Relaxed point defects in Ti5ON4 (Immm)

Each is one defect in a periodic cell, named by the atoms that it adds and removes. Nearby atoms may have rearranged, and its site needn't be the most stable one. Unless it was free, the lattice is the bulk crystal's, which may come from another functional.

One N vacancy (N31O8Ti40), relaxed in r2SCAN:
79
Lattice="-8.9827 4.2356 0 1.4971 -6.3535 7.5157 -1.4971 6.3535 7.5157" pbc="T T T"
N -1.477 0.007 1.489
Ti -4.486 2.113 1.601
N 0.013 -2.112 3.006
Ti -2.989 -0.005 2.968
N -6.001 2.129 2.997
N -2.994 2.118 3.018
N -8.97 6.342 2.997
Ti -0.059 -0.001 3.053
Ti -5.929 4.237 3.053
Ti -1.489 -2.116 4.495
N -4.488 0.001 4.5
N -1.505 0.001 4.518
Ti -7.486 2.123 4.513
Ti -4.502 2.114 4.516
Ti -1.487 2.122 4.516
N -7.486 4.236 4.469
N -4.483 4.234 4.518
Ti -7.485 6.348 4.513
Ti 0.026 -4.238 5.93
Ti -6 0.012 5.931
Ti -3.011 -0.021 5.914
Ti -8.949 4.241 5.919
Ti -6.022 4.23 5.919
Ti -2.977 4.257 5.914
Ti -8.972 8.459 5.931
N -2.986 -2.124 6.016
N -0.007 -2.114 6.026
N -5.989 2.122 6.023
N -2.994 2.118 6.026
N -8.982 6.349 6.023
N -5.982 6.35 6.026
O -1.497 -4.236 7.511
Ti -4.462 -2.109 7.492
Ti -1.511 -2.112 7.53
O -7.488 -0.02 7.527
O -4.482 -0.009 7.51
O -1.497 0.014 7.505
Ti -7.482 2.084 7.508
Ti -4.492 2.086 7.521
Ti -1.496 2.15 7.521
O -7.486 4.236 7.526
O -4.492 4.222 7.505
O -1.507 4.244 7.51
Ti -4.478 6.348 7.53
Ti -1.526 6.345 7.492
Ti -7.489 6.387 7.508
O -7.483 8.491 7.527
N -3.015 -2.125 9.005
N 0.006 -2.117 9.004
N -5.992 2.138 9.006
N -2.994 2.118 9.005
N -8.979 6.333 9.006
N -5.995 6.352 9.004
Ti -0.006 -4.231 9.117
Ti -3 -0.006 9.11
Ti -0.016 -0.011 9.118
Ti -5.978 0.062 9.083
Ti -5.973 4.247 9.118
Ti -2.989 4.241 9.11
Ti -8.993 8.409 9.083
Ti -1.503 -2.113 10.483
N -4.504 -0.006 10.522
N -1.491 0.006 10.534
Ti -7.488 2.105 10.517
Ti -4.489 2.109 10.507
Ti -1.499 2.127 10.507
N -7.486 4.236 10.524
N -4.498 4.23 10.534
Ti -7.483 6.366 10.517
N -0.003 -2.119 12.015
Ti -3.003 -0.002 12.01
N -5.989 2.117 12.011
N -2.994 2.118 12.034
N -8.982 6.354 12.011
Ti -8.974 4.233 12.056
Ti -5.997 4.238 12.056
Ti -4.517 2.121 13.446
N -1.506 0.007 13.532
N -7.486 4.236 13.568
